Relaxed point defects in Zr5Ge4 (Pnma)

Each is one defect in a periodic cell, named by the atoms that it adds and removes. Nearby atoms may have rearranged, and its site needn't be the most stable one. Unless it was free, the lattice is the bulk crystal's, which may come from another functional.

One Zr vacancy (Ge32Zr39), relaxed in r2SCAN:
71
Lattice="-7.0914 0 7.2114 0 0 14.4229 0 13.6308 28.8457" pbc="T T T"
Ge -5.695 0.469 7.491
Zr -1.051 1.686 8.434
Zr -4.64 1.717 9.558
Ge -2.197 0.555 10.561
Zr -2.286 3.408 10.835
Zr -7.034 1.308 12.136
Zr -3.467 1.334 13.155
Ge -1.28 3.408 13.409
Zr -5.819 3.408 14.42
Ge -5.698 0.551 14.696
Ge -3.148 3.408 15.242
Zr -0.935 1.73 15.624
Zr -0.935 5.085 15.624
Zr -4.584 1.695 16.836
Zr -4.584 5.12 16.836
Ge -6.72 3.408 17.232
Ge -2.143 0.56 17.756
Ge -2.143 6.256 17.756
Zr -2.289 3.408 18.056
Ge -4.932 3.408 19.13
Zr -7.029 1.296 19.293
Zr -7.029 5.52 19.293
Zr -3.502 1.303 20.339
Zr -3.502 5.512 20.339
Ge -1.337 3.408 20.625
Ge -1.392 7.359 21.381
Ge -5.695 6.346 21.914
Ge -3.212 3.408 22.416
Zr -1.051 5.129 22.857
Zr -3.617 8.143 22.921
Zr -4.64 5.099 23.981
Zr -0.074 8.134 23.956
Ge -2.221 10.223 24.222
Ge -6.738 3.408 24.542
Ge -2.197 6.26 24.984
Ge -4.923 7.341 25.486
Ge -0.378 10.223 26.054
Ge -4.865 3.408 26.29
Zr -2.487 8.481 26.464
Zr -7.034 5.507 26.559
Zr -3.467 5.482 27.578
Zr -6.036 8.483 27.629
Ge -3.916 10.223 28.018
Ge -1.381 7.347 28.61
Zr -1.266 10.223 28.861
Ge -5.698 6.265 29.119
Ge -5.77 10.223 29.862
Zr -3.618 8.131 30.132
Zr -3.618 12.315 30.132
Zr -0.071 8.135 31.166
Zr -0.071 12.311 31.166
Ge -2.222 10.223 31.423
Zr -4.815 10.223 32.424
Ge -4.933 7.372 32.693
Ge -4.933 13.074 32.693
Ge -0.364 10.223 33.273
Zr -2.496 8.488 33.652
Zr -2.496 11.958 33.652
Zr -6.042 8.5 34.836
Zr -6.042 11.946 34.836
Ge -3.913 10.223 35.23
Ge -1.392 13.087 35.804
Zr -1.265 10.223 36.071
Ge -5.769 10.223 37.08
Zr -3.617 12.303 37.344
Zr -0.074 12.312 38.379
Zr -4.807 10.223 39.643
Ge -4.923 13.105 39.909
Zr -2.487 11.966 40.887
Zr -6.036 11.963 42.052
Ge -1.381 13.099 43.033

One Ge vacancy (Ge31Zr40), relaxed in r2SCAN:
71
Lattice="-7.0914 0 7.2114 0 0 14.4229 0 13.6308 28.8457" pbc="T T T"
Zr -1.079 1.673 8.39
Zr -4.676 1.58 9.41
Ge -2.22 0.546 10.522
Zr -2.316 3.394 10.777
Zr -7.053 1.285 12.044
Zr -3.529 1.316 13.087
Ge -1.349 3.407 13.36
Zr -5.838 3.396 14.354
Ge -5.725 0.537 14.647
Ge -3.181 3.391 15.211
Zr -1.001 1.647 15.576
Zr -1.072 5.138 15.617
Zr -4.616 1.682 16.778
Zr -4.601 5.144 16.792
Ge -6.74 3.416 17.16
Ge -2.198 0.55 17.728
Ge -2.169 6.269 17.765
Zr -2.296 3.399 18.011
Ge -4.897 3.405 19.02
Zr -7.08 1.364 19.211
Zr -7.046 5.514 19.281
Zr -3.487 1.322 20.306
Zr -3.502 5.509 20.328
Ge -1.339 3.387 20.571
Ge -1.399 7.371 21.376
Zr -5.856 3.439 21.56
Ge -5.741 6.285 21.862
Ge -3.218 3.392 22.412
Zr -1.08 5.13 22.817
Zr -3.627 8.15 22.918
Zr -4.62 5.132 23.987
Zr -0.078 8.137 23.963
Ge -2.189 10.204 24.245
Ge -6.733 3.374 24.347
Ge -2.193 6.271 24.967
Ge -4.911 7.352 25.484
Ge -0.337 10.344 26.134
Ge -4.902 3.358 26.178
Zr -7.031 5.479 26.497
Zr -2.465 8.507 26.457
Zr -3.496 5.476 27.525
Zr -6.04 8.484 27.633
Ge -3.91 10.215 28.033
Ge -1.374 7.376 28.598
Zr -1.267 10.237 28.883
Ge -5.722 6.248 29.074
Ge -5.775 10.225 29.875
Zr -3.62 8.124 30.122
Zr -3.634 12.314 30.138
Zr -0.065 8.147 31.167
Zr -0.153 12.241 31.231
Ge -2.255 10.213 31.433
Zr -4.829 10.26 32.453
Ge -4.953 7.375 32.701
Ge -0.387 10.202 33.283
Zr -2.53 8.497 33.667
Zr -2.515 11.963 33.669
Zr -6.053 8.542 34.84
Zr -5.985 12.193 35.053
Ge -3.935 10.253 35.239
Ge -1.346 13.072 35.782
Zr -1.267 10.217 36.082
Ge -5.756 10.263 37.101
Zr -3.5 12.263 37.377
Zr -0.059 12.325 38.392
Zr -4.804 10.196 39.661
Ge -4.958 13.057 39.846
Zr -2.526 11.968 40.884
Zr -6.027 11.94 42.026
Ge -1.378 13.081 43.035
Ge -4.965 13.126 47.19
